Relaxed structures from a DFT study of Ruddlesden-Popper Sr5Ti4O13; (001) film at +2% biaxial strain

They can include metastable forms, forms that only their symmetry keeps from distorting, and reference structures, such as a clean host or a free molecule. Many lattices were held, and may come from another functional. Learned potentials proposed many of the starting structures, and made any amorphous part.

A crystal, started in the Ruddlesden–Popper n = 4 structure (Sr5Ti4O13), loosely relaxed in PBEsol while clamped as a (001) film:
{"group": "Fmm2", "cell": {"a": 5.605, "b": 35.336, "c": 5.605}, "sites": [["O", "4a", 0, 0, 0.0137], ["O", "8c", 0, 0.1089, 0.0133], ["O", "8c", 0, 0.2186, 0.0112], ["O", "16e", 0.2476, 0.1633, 0.7554], ["O", "16e", 0.2483, 0.0544, 0.758], ["Sr", "4a", 0, 0, 0.4843], ["Sr", "8c", 0, 0.1078, 0.4854], ["Sr", "8c", 0, 0.2122, 0.4919], ["Ti", "8c", 0, 0.0546, 0.9822], ["Ti", "8c", 0, 0.1644, 0.9859]]}

A crystal, started in the Ruddlesden–Popper n = 4 structure (Sr5Ti4O13), relaxed in PBEsol while clamped as a (001) film:
{"group": "Cmc2_1", "cell": {"a": 35.28, "b": 5.605, "c": 5.605}, "sites": [["O", "4a", 0, 0.2794, 0.0173], ["O", "8b", 0.0514, 0.0016, 0.7621], ["O", "8b", 0.0575, 0.497, 0.7605], ["O", "8b", 0.1089, 0.2229, 0.017], ["O", "8b", 0.1607, 0.497, 0.7592], ["O", "8b", 0.1658, 0.0024, 0.7586], ["O", "8b", 0.2185, 0.2732, 0.015], ["Sr", "4a", 0, 0.2519, 0.4889], ["Sr", "8b", 0.1079, 0.2482, 0.4894], ["Sr", "8b", 0.2123, 0.2575, 0.4953], ["Ti", "8b", 0.0546, 0.2501, 0.9855], ["Ti", "8b", 0.1643, 0.249, 0.9892]]}

A crystal, started in the Ruddlesden–Popper n = 4 structure (Sr5Ti4O13), relaxed in r2SCAN+rVV10 while clamped as a (001) film:
{"group": "Cmc2_1", "cell": {"a": 35.405, "b": 5.615, "c": 5.615}, "sites": [["O", "4a", 0, 0.2685, 0.0156], ["O", "8b", 0.0525, 0.0023, 0.7612], ["O", "8b", 0.0563, 0.4974, 0.7608], ["O", "8b", 0.1088, 0.2334, 0.015], ["O", "8b", 0.1616, 0.4972, 0.7587], ["O", "8b", 0.1646, 0.0024, 0.7585], ["O", "8b", 0.2183, 0.2633, 0.0124], ["Sr", "4a", 0, 0.2514, 0.4907], ["Sr", "8b", 0.1078, 0.2486, 0.4917], ["Sr", "8b", 0.2123, 0.2542, 0.4967], ["Ti", "8b", 0.0545, 0.2501, 0.9863], ["Ti", "8b", 0.1641, 0.2494, 0.9902]]}
